Relaxed point defects in SiInS (R-3m)

Each is one defect in a periodic cell, named by the atoms that it adds and removes. Nearby atoms may have rearranged, and its site needn't be the most stable one. Unless it was free, the lattice is the bulk crystal's, which may come from another functional.

One In vacancy (In15S16Si16, charge -1), loosely relaxed in r2SCAN+rVV10:
47
Lattice="1.9323 -10.0403 0 -9.6613 -3.3468 0 0 -4.4624 -11.2935" pbc="T T T"
Si -7.677 -13.253 -11.074
Si -1.991 -9.931 -11.085
Si -3.869 -13.322 -10.857
Si -5.782 -9.954 -10.89
Si -5.804 -16.672 -10.825
Si -3.86 -6.598 -10.758
Si -0.001 -6.621 -10.804
Si 0.008 -12.973 -10.654
In -7.649 -13.606 -8.553
S 0.006 -12.069 -8.613
In -1.991 -10.251 -8.551
In -5.797 -10.213 -8.284
In -3.779 -13.607 -8.242
In -7.843 -6.898 -8.213
In 0.032 -6.774 -8.203
In -3.866 -6.806 -8.149
S -5.866 -14.631 -7.168
S -7.725 -11.466 -7.189
S -3.797 -11.298 -7.171
S -1.86 -8.12 -7.195
S -5.835 -8.005 -7.106
S -3.844 -4.612 -7.117
S -0.067 -4.614 -7.125
S -3.925 -13.284 -4.16
S -7.693 -6.594 -4.163
S -3.798 -6.585 -4.176
S -5.767 -9.982 -4.119
S -1.891 -10.017 -4.053
S 0.008 -6.613 -4.143
S -7.791 -13.35 -4.047
S -1.943 -3.102 -3.968
In -7.723 -11.085 -2.979
In -5.738 -7.708 -3.029
In -1.915 -7.749 -2.983
In 0.019 -4.354 -3.017
In -3.908 -4.345 -3.011
In -3.857 -11.102 -2.895
In -7.734 -4.394 -2.925
In -0.007 -10.967 -2.639
Si -7.691 -11.051 -0.4
Si -5.725 -7.685 -0.436
Si -1.966 -7.725 -0.405
Si -3.913 -4.298 -0.418
Si -0.014 -4.344 -0.428
Si -3.863 -11.098 -0.294
Si -7.744 -4.392 -0.325
Si -1.931 -0.852 0.001

One In vacancy (In15S16Si16, charge -3), loosely relaxed in r2SCAN+rVV10:
47
Lattice="1.9323 -10.0403 0 -9.6613 -3.3468 0 0 -4.4624 -11.2935" pbc="T T T"
Si -5.812 -16.715 -10.898
Si -7.724 -13.396 -10.925
Si -3.84 -13.375 -10.915
Si -1.931 -10.061 -10.924
Si -5.795 -10.041 -10.947
Si -3.851 -6.697 -10.927
Si -0.024 -6.694 -10.905
Si -0.006 -13.39 -10.586
In -5.787 -10.081 -8.354
In -7.817 -13.48 -8.321
In -3.761 -13.482 -8.314
In -1.825 -10.121 -8.319
In -7.839 -6.769 -8.291
In -3.853 -6.626 -8.322
In -0.012 -6.607 -8.294
S -5.799 -14.525 -7.225
S 0.008 -11.262 -7.234
S -7.716 -11.194 -7.228
S -3.853 -11.193 -7.224
S -5.79 -7.853 -7.232
S -1.934 -7.844 -7.222
S -3.817 -4.486 -7.21
S -0.049 -4.465 -7.183
S -5.793 -10.01 -4.151
S -3.859 -6.662 -4.178
S -1.924 -3.306 -4.171
S -7.727 -13.346 -4.132
S -3.872 -13.343 -4.148
S -1.923 -10.008 -4.138
S 0.009 -6.674 -4.138
S -7.723 -6.647 -4.15
In -3.854 -11.111 -2.962
In -5.78 -7.774 -2.991
In -7.732 -4.421 -2.961
In -3.849 -4.432 -3.01
In -0.004 -4.435 -2.988
In -7.727 -11.125 -2.91
In 0.006 -11.128 -2.927
In -1.928 -7.778 -2.93
Si -3.87 -11.152 -0.373
Si -5.787 -7.818 -0.399
Si -3.853 -4.463 -0.411
Si -0.002 -4.457 -0.391
Si -7.748 -4.449 -0.369
Si -7.808 -11.191 -0.326
Si -1.852 -7.851 -0.348
Si -1.939 -1.031 -0.338

One In vacancy (In15S16Si16, charge -2, atomic moments summing to 0.5 μB), loosely relaxed in r2SCAN+rVV10:
47
Lattice="1.9323 -10.0403 0 -9.6613 -3.3468 0 0 -4.4624 -11.2935" pbc="T T T"
Si -7.677 -13.284 -11.027
Si -1.988 -9.955 -11.047
Si -3.863 -13.337 -10.872
Si -5.785 -9.983 -10.919
Si -0.029 -6.641 -10.858
Si -5.796 -16.689 -10.833
Si -3.841 -6.639 -10.84
Si 0.005 -13.092 -10.475
In -7.717 -13.497 -8.475
In -1.931 -10.144 -8.487
S 0.005 -11.832 -8.411
In -3.787 -13.538 -8.262
In -5.788 -10.144 -8.307
In 0.015 -6.693 -8.251
In -7.828 -6.828 -8.223
In -3.857 -6.738 -8.227
S -5.855 -14.562 -7.18
S -7.72 -11.329 -7.176
S -3.806 -11.23 -7.19
S -1.878 -7.995 -7.177
S -3.823 -4.55 -7.184
S -0.062 -4.542 -7.153
S -5.806 -7.935 -7.131
S -3.914 -13.313 -4.178
S -3.784 -6.658 -4.163
S -7.701 -6.617 -4.159
S -7.788 -13.364 -4.059
S -5.811 -10.03 -4.082
S -1.905 -10.032 -4.071
S 0.015 -6.67 -4.105
S -1.933 -3.237 -4.137
In -3.884 -4.392 -3.052
In -5.748 -7.745 -3.024
In 0.002 -4.392 -3.018
In -7.753 -11.141 -2.875
In -3.857 -11.127 -2.91
In -1.894 -7.797 -2.902
In -7.734 -4.407 -2.937
In -0.013 -11.123 -2.749
Si -3.906 -4.35 -0.455
Si -5.74 -7.725 -0.441
Si -0.009 -4.379 -0.423
Si -7.745 -11.099 -0.29
Si -3.859 -11.117 -0.311
Si -1.903 -7.77 -0.316
Si -7.752 -4.413 -0.335
Si -1.942 -0.892 -0.141

One Si vacancy (In16S16Si15, charge +2), relaxed in r2SCAN+rVV10:
47
Lattice="1.9323 -10.0403 0 -9.6613 -3.3468 0 0 -4.4624 -11.2935" pbc="T T T"
Si -7.754 -13.328 -10.855
Si -5.75 -16.75 -10.838
Si -3.919 -13.416 -10.828
Si -5.806 -10.032 -10.842
Si -1.924 -9.964 -10.842
Si -3.868 -6.697 -10.797
Si 0.016 -6.698 -10.81
In 0.024 -13.774 -8.965
In -7.678 -13.501 -8.276
In -1.951 -10.166 -8.265
In -3.853 -13.459 -8.223
In -5.817 -10.163 -8.233
In -3.91 -6.875 -8.205
In 0.048 -6.857 -8.225
In -7.728 -6.771 -8.24
S 0.022 -11.569 -7.629
S -3.725 -4.522 -7.358
S -0.121 -4.521 -7.331
S -5.771 -14.592 -7.078
S -3.858 -11.244 -7.073
S -1.913 -7.961 -7.089
S -5.856 -7.939 -7.05
S -7.718 -11.323 -7.036
S -3.904 -6.555 -4.258
S -3.896 -13.318 -4.164
S -5.759 -9.963 -4.179
S -7.759 -6.612 -4.178
S -0.012 -6.588 -4.17
S -7.786 -13.358 -4.059
S -1.869 -10 -4.08
S -1.955 -3.103 -3.948
In -7.721 -11.077 -3.098
In -5.801 -7.71 -3.069
In -1.989 -7.71 -3.15
In -3.851 -11.102 -2.996
In -7.727 -4.408 -2.962
In -3.896 -4.368 -3.001
In -0.012 -4.36 -2.995
In -0.003 -10.949 -2.667
Si -2.395 -7.524 -0.561
Si -7.388 -10.949 -0.508
Si -5.766 -7.772 -0.454
Si -3.822 -11.143 -0.395
Si -7.73 -4.467 -0.359
Si -3.887 -4.464 -0.407
Si -0.006 -4.429 -0.415
Si -1.913 -0.949 -0.014

One Si vacancy (In16S16Si15, charge -2), loosely relaxed in r2SCAN+rVV10:
47
Lattice="1.9323 -10.0403 0 -9.6613 -3.3468 0 0 -4.4624 -11.2935" pbc="T T T"
Si -5.716 -16.705 -10.883
Si -7.669 -13.37 -10.899
Si -3.941 -13.345 -10.928
Si -5.817 -10.038 -10.877
Si -2.013 -10.005 -10.931
Si -3.861 -6.758 -10.885
Si 0.01 -6.776 -10.876
In -0.004 -13.389 -9.801
In -7.718 -13.389 -8.32
In -3.891 -13.427 -8.343
In -5.805 -10.077 -8.261
In -1.938 -10.047 -8.349
In -7.74 -6.724 -8.303
In -3.878 -6.74 -8.301
In -0.004 -6.71 -8.294
S 0.001 -11.469 -7.722
S -3.634 -4.349 -7.694
S -0.264 -4.335 -7.648
S -5.797 -14.532 -7.105
S -7.747 -11.182 -7.069
S -3.854 -11.19 -7.131
S -1.927 -7.855 -7.104
S -5.815 -7.841 -7.074
S -3.883 -13.362 -4.159
S -7.76 -6.645 -4.157
S -3.775 -6.715 -4.058
S -7.778 -13.346 -3.985
S -5.857 -10.058 -4.004
S -1.874 -10.004 -4.027
S 0.009 -6.698 -4.01
S -1.932 -3.233 -4.009
In -5.809 -7.755 -2.992
In -3.882 -4.439 -2.975
In -3.836 -11.139 -2.933
In -7.728 -4.435 -2.919
In 0.002 -4.431 -2.914
In -7.772 -11.154 -2.702
In -0.005 -11.086 -2.677
In -1.872 -7.819 -2.729
Si -5.835 -7.761 -0.416
Si -3.932 -4.457 -0.404
Si -3.81 -11.136 -0.347
Si -7.745 -4.455 -0.313
Si 0.008 -4.518 -0.334
Si -7.73 -11.178 -0.105
Si -1.913 -7.825 -0.13
Si -1.923 -1.102 -0.078

One Si vacancy (In16S16Si15, charge -4), loosely relaxed in r2SCAN+rVV10:
47
Lattice="1.9323 -10.0403 0 -9.6613 -3.3468 0 0 -4.4624 -11.2935" pbc="T T T"
Si -3.581 -13.323 -11.055
Si -1.847 -10.325 -11.074
Si -5.899 -16.679 -10.956
Si -7.696 -13.399 -10.977
Si -5.769 -10.054 -10.957
Si -3.832 -6.716 -10.96
Si -0.098 -6.635 -10.952
In -0.038 -13.421 -8.781
In -3.834 -13.455 -8.464
In -1.897 -10.082 -8.476
In -7.757 -13.425 -8.385
In -5.788 -10.088 -8.362
In -7.782 -6.738 -8.365
In -3.877 -6.718 -8.365
In -0.016 -6.7 -8.358
S -5.794 -14.525 -7.212
S -7.729 -11.185 -7.182
S -3.843 -11.207 -7.233
S 0 -11.217 -7.249
S -5.823 -7.858 -7.184
S -1.94 -7.868 -7.201
S -3.851 -4.502 -7.219
S -0.065 -4.473 -7.218
S -3.859 -13.354 -4.116
S -7.746 -13.336 -4.063
S -5.8 -10.015 -4.083
S -1.927 -9.984 -4.058
S -3.801 -6.68 -4.103
S -0.001 -6.654 -4.085
S -7.704 -6.642 -4.116
S -1.92 -3.28 -4.097
In -3.834 -11.113 -2.915
In -5.742 -7.759 -2.942
In -3.842 -4.456 -2.949
In -7.733 -4.412 -2.934
In 0.012 -4.438 -2.936
In -7.754 -11.094 -2.818
In -0.028 -11.109 -2.807
In -1.894 -7.772 -2.567
Si -5.694 -7.856 -0.35
Si -3.771 -4.519 -0.355
Si -3.887 -11.153 -0.323
Si -7.756 -4.445 -0.339
Si -0.016 -4.439 -0.339
Si -8.032 -11.23 -0.227
Si -2.016 -0.803 -0.209
Si -1.015 -8.338 -0.017

One Si vacancy (In16S16Si15, charge +1, atomic moments summing to 0.4 μB), relaxed in r2SCAN+rVV10:
47
Lattice="1.9323 -10.0403 0 -9.6613 -3.3468 0 0 -4.4624 -11.2935" pbc="T T T"
Si -3.892 -13.376 -10.894
Si -7.753 -13.31 -10.856
Si -1.966 -9.996 -10.907
Si -5.764 -16.745 -10.849
Si -5.814 -10.026 -10.848
Si -3.891 -6.703 -10.806
Si 0.006 -6.71 -10.814
In -0.022 -13.734 -9.057
In -7.701 -13.492 -8.279
In -3.873 -13.45 -8.301
In -1.967 -10.139 -8.337
In -7.746 -6.761 -8.252
In -5.818 -10.154 -8.238
In -3.916 -6.852 -8.217
In 0.024 -6.842 -8.23
S -0.005 -11.561 -7.652
S -3.735 -4.493 -7.397
S -0.159 -4.493 -7.38
S -5.777 -14.576 -7.098
S -3.856 -11.243 -7.101
S -1.932 -7.956 -7.096
S -5.867 -7.922 -7.057
S -7.731 -11.306 -7.042
S -3.895 -13.326 -4.164
S -5.765 -9.964 -4.159
S -7.755 -6.614 -4.171
S -3.845 -6.595 -4.175
S -0.021 -6.581 -4.173
S -1.878 -9.995 -4.08
S -7.792 -13.352 -4.049
S -1.955 -3.111 -3.934
In -7.741 -11.065 -3.089
In -3.846 -11.109 -2.982
In -5.795 -7.708 -3.038
In -1.931 -7.735 -3.004
In -7.73 -4.406 -2.958
In -3.898 -4.379 -2.976
In -0.006 -4.364 -2.971
In -0.021 -10.95 -2.665
Si -7.42 -10.943 -0.495
Si -3.833 -11.128 -0.379
Si -5.777 -7.778 -0.439
Si -2.011 -7.732 -0.411
Si -7.744 -4.469 -0.355
Si -3.894 -4.447 -0.396
Si -0.028 -4.438 -0.388
Si -1.919 -0.969 -0.016

One Si vacancy (In16S16Si15, charge -1, atomic moments summing to 0.4 μB), loosely relaxed in r2SCAN+rVV10:
47
Lattice="1.9323 -10.0403 0 -9.6613 -3.3468 0 0 -4.4624 -11.2935" pbc="T T T"
Si -5.711 -16.734 -10.863
Si -7.719 -13.386 -10.872
Si -3.955 -13.342 -10.911
Si -5.81 -10.041 -10.87
Si -2.021 -9.994 -10.909
Si 0.038 -6.767 -10.858
Si -3.867 -6.705 -10.868
In -0.089 -13.352 -9.648
In -7.708 -13.387 -8.293
In -3.902 -13.413 -8.328
In -5.797 -10.07 -8.252
In -1.949 -10.034 -8.329
In -7.739 -6.716 -8.282
In -3.871 -6.747 -8.286
In -0.005 -6.704 -8.275
S -0.003 -11.461 -7.694
S -3.626 -4.339 -7.691
S -0.27 -4.325 -7.634
S -5.791 -14.529 -7.087
S -7.743 -11.175 -7.068
S -3.852 -11.188 -7.114
S -5.812 -7.831 -7.07
S -1.926 -7.844 -7.087
S -3.87 -13.366 -4.165
S -7.758 -6.659 -4.164
S -7.759 -13.362 -4.038
S -5.848 -10.057 -4.034
S -1.883 -9.998 -4.034
S -3.772 -6.726 -4.033
S -0.005 -6.706 -4.014
S -1.931 -3.254 -4.041
In -3.842 -11.145 -2.951
In -5.814 -7.766 -2.995
In -3.877 -4.443 -2.979
In -7.719 -4.445 -2.943
In 0.001 -4.436 -2.93
In -7.762 -11.169 -2.784
In 0.006 -11.098 -2.762
In -1.87 -7.829 -2.715
Si -3.828 -11.117 -0.359
Si -5.849 -7.784 -0.419
Si -3.918 -4.435 -0.406
Si -7.726 -4.466 -0.334
Si -0.018 -4.513 -0.345
Si -7.698 -11.209 -0.177
Si -1.874 -1.108 -0.155
Si -1.916 -7.822 -0.109

One S vacancy (In16S15Si16, charge -2), relaxed in r2SCAN+rVV10:
47
Lattice="1.9323 -10.0403 0 -9.6613 -3.3468 0 0 -4.4624 -11.2935" pbc="T T T"
Si -5.854 -16.722 -10.873
Si -7.769 -13.385 -10.915
Si -3.909 -13.364 -10.925
Si -0.085 -13.339 -10.872
Si -5.842 -10.015 -10.908
Si -1.974 -10.016 -10.906
Si -3.884 -6.658 -10.919
Si -0.042 -6.62 -10.853
In -7.701 -13.514 -8.312
In -3.882 -13.507 -8.322
In -5.747 -10.107 -8.296
In -1.847 -10.034 -8.301
In -7.845 -7.192 -8.259
In -3.739 -6.702 -8.315
In 0.299 -13.649 -8.201
In 0.3 -6.267 -8.245
S -5.817 -14.805 -7.259
S -1.687 -7.697 -7.262
S -7.622 -11.301 -7.158
S -3.795 -11.234 -7.185
S 0.011 -11.236 -7.183
S -3.882 -4.49 -7.176
S -5.582 -7.898 -7.137
S -7.752 -13.347 -4.171
S -3.89 -13.332 -4.168
S -1.97 -9.973 -4.161
S -7.791 -6.677 -4.176
S -3.937 -6.619 -4.222
S -5.824 -10 -4.142
S -0.038 -6.623 -4.125
S -1.947 -3.301 -4.148
In -7.765 -11.129 -2.964
In -3.884 -11.112 -2.959
In -0.029 -11.088 -2.974
In -5.831 -7.759 -2.996
In -2.019 -7.728 -2.999
In -7.751 -4.432 -2.996
In -3.893 -4.418 -2.99
In -0.034 -4.408 -2.911
Si -7.796 -11.154 -0.388
Si -3.921 -11.143 -0.362
Si -5.846 -7.784 -0.39
Si -1.984 -7.776 -0.412
Si -7.777 -4.431 -0.408
Si -3.904 -4.432 -0.384
Si -1.966 -1.052 -0.394
Si -0.041 -4.399 -0.318

One S vacancy (In16S15Si16, charge -4), relaxed in r2SCAN+rVV10:
47
Lattice="1.9323 -10.0403 0 -9.6613 -3.3468 0 0 -4.4624 -11.2935" pbc="T T T"
Si -3.852 -13.392 -10.953
Si -5.778 -16.701 -10.876
Si -7.728 -13.419 -10.896
Si -0.017 -13.372 -10.9
Si -1.923 -10.063 -10.923
Si -5.82 -10.026 -10.908
Si -3.847 -6.667 -10.912
Si -0.009 -6.657 -10.789
In 0.407 -13.676 -8.264
In -7.716 -13.547 -8.269
In -3.889 -13.496 -8.346
In -1.92 -10.11 -8.316
In -5.907 -10.048 -8.296
In -3.81 -6.708 -8.284
In -8.139 -6.972 -8.228
In -0.012 -6.219 -8.07
S -7.74 -11.3 -7.189
S -0.044 -11.256 -7.17
S -3.91 -11.222 -7.247
S -5.774 -7.821 -7.206
S -3.881 -4.454 -7.198
S -5.757 -14.591 -7.124
S -1.966 -7.933 -7.148
S -1.852 -9.978 -4.288
S -3.931 -6.603 -4.252
S -7.701 -13.35 -4.173
S -5.776 -9.98 -4.188
S 0.007 -6.63 -4.191
S -3.849 -13.325 -4.148
S -7.758 -6.647 -4.122
S -1.906 -3.32 -4.144
In -1.986 -7.753 -3.06
In -7.709 -11.119 -2.99
In 0.014 -11.092 -2.97
In -3.778 -11.045 -3.009
In -5.788 -7.765 -2.987
In -3.859 -4.422 -2.975
In -7.723 -4.385 -2.921
In 0.001 -4.45 -2.899
Si -1.918 -7.82 -0.454
Si -7.731 -11.172 -0.421
Si -3.868 -11.161 -0.427
Si -5.807 -7.804 -0.381
Si -3.865 -4.452 -0.366
Si -7.769 -4.433 -0.355
Si -1.912 -1.096 -0.394
Si 0.008 -4.415 -0.314

One S vacancy (In16S15Si16, charge -1, atomic moments summing to 0.5 μB), relaxed in r2SCAN+rVV10:
47
Lattice="1.9323 -10.0403 0 -9.6613 -3.3468 0 0 -4.4624 -11.2935" pbc="T T T"
Si -5.819 -16.744 -10.884
Si -7.745 -13.386 -10.908
Si -3.89 -13.385 -10.908
Si -0.032 -13.373 -10.901
Si -5.817 -10.024 -10.922
Si -1.95 -10.024 -10.896
Si -3.868 -6.674 -10.922
Si -0.01 -6.639 -10.871
In 0.194 -13.595 -8.256
In -3.875 -13.493 -8.306
In -7.719 -13.444 -8.307
In -5.762 -10.094 -8.316
In -1.864 -10.045 -8.293
In -7.898 -7.067 -8.263
In -3.804 -6.723 -8.319
In 0.164 -6.274 -8.261
S -5.834 -14.727 -7.226
S 0.028 -11.252 -7.175
S -7.707 -11.194 -7.182
S -3.824 -11.219 -7.174
S -5.707 -7.875 -7.156
S -1.761 -7.715 -7.237
S -3.861 -4.509 -7.151
S -7.747 -13.339 -4.171
S -3.871 -13.342 -4.171
S -5.813 -10.003 -4.15
S -1.959 -9.981 -4.156
S -7.776 -6.684 -4.172
S -3.9 -6.648 -4.174
S -1.928 -3.317 -4.159
S -0.028 -6.634 -4.106
In -7.744 -11.123 -2.967
In -3.881 -11.121 -2.97
In -0.019 -11.109 -2.995
In -5.824 -7.772 -2.988
In -1.981 -7.758 -2.967
In -7.742 -4.434 -3.016
In -3.875 -4.424 -2.99
In -0.021 -4.411 -2.914
Si -7.751 -11.156 -0.381
Si -3.896 -11.155 -0.367
Si -5.82 -7.796 -0.384
Si -1.962 -7.792 -0.371
Si -7.75 -4.446 -0.425
Si -3.879 -4.444 -0.385
Si -1.941 -1.089 -0.405
Si -0.018 -4.418 -0.32

One interstitial In atom (In17S16Si16, charge +3), relaxed in r2SCAN+rVV10:
49
Lattice="1.9323 -10.0403 0 -9.6613 -3.3468 0 0 -4.4624 -11.2935" pbc="T T T"
Si -7.744 -13.4 -10.961
Si -3.882 -13.371 -11.006
Si 0.02 -13.372 -11.003
Si -1.907 -10.05 -11.021
Si -5.816 -16.733 -10.863
Si -5.797 -10.067 -10.869
Si 0.034 -6.704 -10.872
Si -3.86 -6.676 -10.845
In -3.937 -13.453 -8.461
In 0.082 -13.45 -8.458
In -1.883 -9.995 -8.47
In -7.657 -13.374 -8.332
In -5.894 -10.038 -8.251
In -7.761 -6.722 -8.258
In 0.005 -6.737 -8.261
In -3.873 -6.815 -8.239
S -3.76 -11.217 -7.249
S -0.056 -11.231 -7.21
S -3.864 -4.389 -7.232
S -5.773 -14.506 -7.122
S -7.74 -11.224 -7.061
S -1.921 -7.896 -7.104
S -5.824 -7.842 -7.066
S -0.05 -4.493 -7.111
In -1.931 -12.274 -5.649
S -7.747 -13.384 -4.176
S -5.74 -10.007 -4.187
S 0.035 -6.661 -4.235
S -7.717 -6.625 -4.235
S -3.869 -6.607 -4.191
S -3.799 -13.312 -4.084
S -1.929 -10.112 -4.066
S -2.032 -3.283 -4.046
In -1.914 -7.687 -3.059
In -7.69 -11.128 -3.041
In -5.799 -7.763 -3.037
In -7.794 -4.474 -2.966
In 0.101 -4.467 -3.046
In -3.941 -11.09 -2.838
In 0.076 -11.088 -2.836
In -3.904 -4.509 -2.823
Si -1.93 -7.827 -0.452
Si -7.704 -11.156 -0.436
Si -5.824 -7.797 -0.425
Si 0.007 -4.434 -0.427
Si -3.878 -11.17 -0.294
Si -3.881 -4.454 -0.273
Si -7.706 -4.449 -0.337
Si -1.908 -1.131 -0.29

One interstitial In atom (In17S16Si16, charge -1), loosely relaxed in r2SCAN+rVV10:
49
Lattice="1.9323 -10.0403 0 -9.6613 -3.3468 0 0 -4.4624 -11.2935" pbc="T T T"
Si -5.751 -16.688 -10.98
Si -1.876 -10.058 -11.007
Si 0.054 -6.708 -10.967
Si -7.685 -13.385 -10.928
Si 0.031 -13.362 -10.937
Si -5.724 -10.036 -10.912
Si -3.813 -6.664 -10.919
In -3.078 -12.985 -9.105
In -1.994 -10.365 -8.375
In -0.03 -6.777 -8.389
In -7.782 -6.69 -8.386
In -7.737 -13.452 -8.325
In -0.189 -13.373 -8.293
In -5.778 -10.047 -8.295
In -3.813 -6.735 -8.294
S -1.893 -8.009 -7.319
S -0.023 -4.54 -7.324
S -7.726 -11.197 -7.217
S -5.845 -7.759 -7.229
S 0.011 -11.162 -7.1
S -6.305 -14.84 -6.83
S -3.953 -10.766 -6.812
S -3.47 -4.832 -6.758
In -4.054 -13.623 -6.736
S 0.156 -6.587 -4.383
S -1.825 -10.026 -4.261
S -7.7 -6.597 -4.253
S -3.824 -13.42 -4.151
S -5.755 -9.978 -4.199
S -3.817 -6.683 -4.166
S -1.859 -3.303 -4.158
S -7.692 -13.306 -4.101
In -1.74 -7.735 -3.219
In -3.782 -11.055 -3.101
In 0.034 -11.12 -2.969
In -7.698 -11.036 -2.999
In -5.815 -7.735 -3.043
In -3.734 -4.475 -2.973
In 0.103 -4.453 -3.047
In -7.747 -4.463 -2.943
Si -1.809 -7.773 -0.66
Si -3.802 -11.209 -0.532
Si -5.822 -7.764 -0.479
Si 0.058 -4.465 -0.451
Si -7.707 -11.134 -0.422
Si -7.667 -4.445 -0.362
Si -3.807 -4.437 -0.388
Si -1.879 -1.092 -0.389
Si -3.814 -8.911 -0.212

One interstitial In atom (In17S16Si16, charge -3), loosely relaxed in r2SCAN+rVV10:
49
Lattice="1.9323 -10.0403 0 -9.6613 -3.3468 0 0 -4.4624 -11.2935" pbc="T T T"
Si -3.924 -13.343 -10.978
Si -5.854 -16.735 -10.879
Si -7.742 -13.372 -10.95
Si -0.045 -13.385 -10.94
Si -5.855 -10.046 -10.943
Si -1.937 -10.036 -10.917
Si -3.901 -6.716 -10.929
Si -0.031 -6.696 -10.886
In -7.541 -13.373 -8.374
In -0.105 -13.395 -8.371
In -3.564 -13.146 -8.423
In -2.006 -10.542 -8.369
In -5.992 -10.024 -8.378
In -3.867 -6.99 -8.355
In -0.142 -6.799 -8.315
In -7.812 -6.629 -8.287
S -5.577 -14.405 -7.24
S -7.849 -11.187 -7.17
S 0.259 -11.186 -7.172
S -1.964 -8.128 -7.216
S -5.911 -7.831 -7.164
S -3.814 -4.764 -7.207
S -0.074 -4.519 -7.201
S -4.262 -11.033 -6.975
In -2.09 -12.339 -5.685
S -7.587 -6.688 -4.479
S -7.774 -13.161 -4.346
S -3.816 -6.703 -4.18
S -5.778 -10.026 -4.126
S 0.009 -6.526 -4.119
S -2.048 -3.441 -4.143
S -4.042 -13.459 -3.935
S -1.867 -10.091 -3.946
In -5.825 -7.747 -3.066
In -7.766 -11.074 -2.989
In -1.861 -7.736 -2.98
In -8.192 -4.687 -2.957
In 0.132 -4.161 -2.975
In 0.326 -11.28 -2.913
In -3.906 -11.155 -2.869
In -3.969 -4.544 -2.904
Si -5.852 -7.786 -0.476
Si -7.77 -11.15 -0.392
Si -1.964 -7.787 -0.417
Si -3.897 -4.488 -0.353
Si -0.029 -4.452 -0.39
Si -7.78 -4.446 -0.391
Si -1.973 -1.122 -0.366
Si -3.923 -11.148 -0.313

One interstitial In atom (In17S16Si16, charge +2, atomic moments summing to 0.6 μB), relaxed in r2SCAN+rVV10:
49
Lattice="1.9323 -10.0403 0 -9.6613 -3.3468 0 0 -4.4624 -11.2935" pbc="T T T"
Si -7.715 -13.393 -10.952
Si -3.877 -13.372 -10.998
Si 0.022 -13.373 -10.982
Si -1.909 -10.041 -10.99
Si -5.815 -16.737 -10.871
Si -5.81 -10.059 -10.902
Si -3.865 -6.689 -10.875
Si 0.02 -6.706 -10.854
In -7.642 -13.365 -8.353
In -3.928 -13.441 -8.446
In 0.079 -13.438 -8.431
In -1.897 -9.996 -8.44
In -5.897 -10.031 -8.303
In -3.878 -6.809 -8.283
In -7.758 -6.718 -8.268
In -0.005 -6.735 -8.249
S -3.832 -11.182 -7.279
S -3.863 -4.445 -7.261
S 0.001 -11.186 -7.245
S -5.771 -14.51 -7.128
S -7.734 -11.211 -7.082
S -1.94 -7.879 -7.103
S -5.823 -7.842 -7.095
S -0.038 -4.488 -7.105
In -1.931 -12.271 -5.648
S -7.749 -13.379 -4.168
S -5.751 -10.014 -4.191
S 0.033 -6.661 -4.204
S -7.719 -6.639 -4.215
S -3.851 -6.623 -4.194
S -3.858 -13.357 -4.05
S -1.929 -10.055 -4.036
S -1.957 -3.321 -4.019
In -7.694 -11.13 -3.029
In -5.785 -7.767 -3.048
In -1.912 -7.692 -3.014
In 0.106 -4.473 -2.994
In -3.937 -11.104 -2.864
In 0.067 -11.102 -2.852
In -7.81 -4.484 -2.945
In -3.891 -4.507 -2.857
Si -7.705 -11.152 -0.426
Si -5.811 -7.795 -0.443
Si -1.925 -7.813 -0.422
Si 0.019 -4.442 -0.395
Si -3.879 -11.169 -0.314
Si -7.736 -4.454 -0.346
Si -3.881 -4.461 -0.307
Si -1.913 -1.129 -0.3

One interstitial In atom (In17S16Si16, charge -2, atomic moments summing to 0.4 μB), loosely relaxed in r2SCAN+rVV10:
49
Lattice="1.9323 -10.0403 0 -9.6613 -3.3468 0 0 -4.4624 -11.2935" pbc="T T T"
Si -5.744 -16.682 -10.989
Si -1.856 -10.029 -10.996
Si 0.072 -6.694 -10.98
Si -7.685 -13.373 -10.934
Si 0.043 -13.352 -10.914
Si -5.706 -10.03 -10.885
Si -3.811 -6.647 -10.891
In -3.044 -13.106 -9.243
In -2.089 -10.48 -8.403
In -0.043 -6.807 -8.397
In -7.769 -6.69 -8.389
In -7.773 -13.468 -8.334
In -0.195 -13.408 -8.278
In -5.736 -10.078 -8.264
In -3.826 -6.679 -8.263
S -1.921 -8.033 -7.356
S -0.009 -4.564 -7.327
S -7.727 -11.211 -7.222
S -5.843 -7.773 -7.219
S -0.028 -11.174 -7.116
S -6.294 -14.819 -6.852
In -4.065 -13.533 -6.821
S -3.964 -10.784 -6.693
S -3.485 -4.801 -6.682
S 0.156 -6.573 -4.387
S -7.685 -6.584 -4.282
S -3.829 -13.45 -4.225
S -1.819 -10.02 -4.216
S -5.771 -9.946 -4.158
S -7.695 -13.297 -4.11
S -3.805 -6.707 -4.149
S -1.866 -3.285 -4.136
In -1.727 -7.727 -3.175
In -3.8 -11.106 -3.124
In 0.121 -4.426 -3.061
In -7.709 -11.034 -2.998
In -5.819 -7.7 -3.008
In -7.733 -4.456 -2.959
In -3.754 -4.481 -2.974
In 0.05 -11.109 -2.937
Si -3.798 -11.233 -0.563
Si -1.797 -7.745 -0.626
Si -5.822 -7.743 -0.463
Si 0.066 -4.441 -0.471
Si -7.697 -11.119 -0.425
Si -7.644 -4.434 -0.371
Si -3.803 -4.428 -0.379
Si -1.876 -1.079 -0.365
Si -3.814 -8.921 -0.286
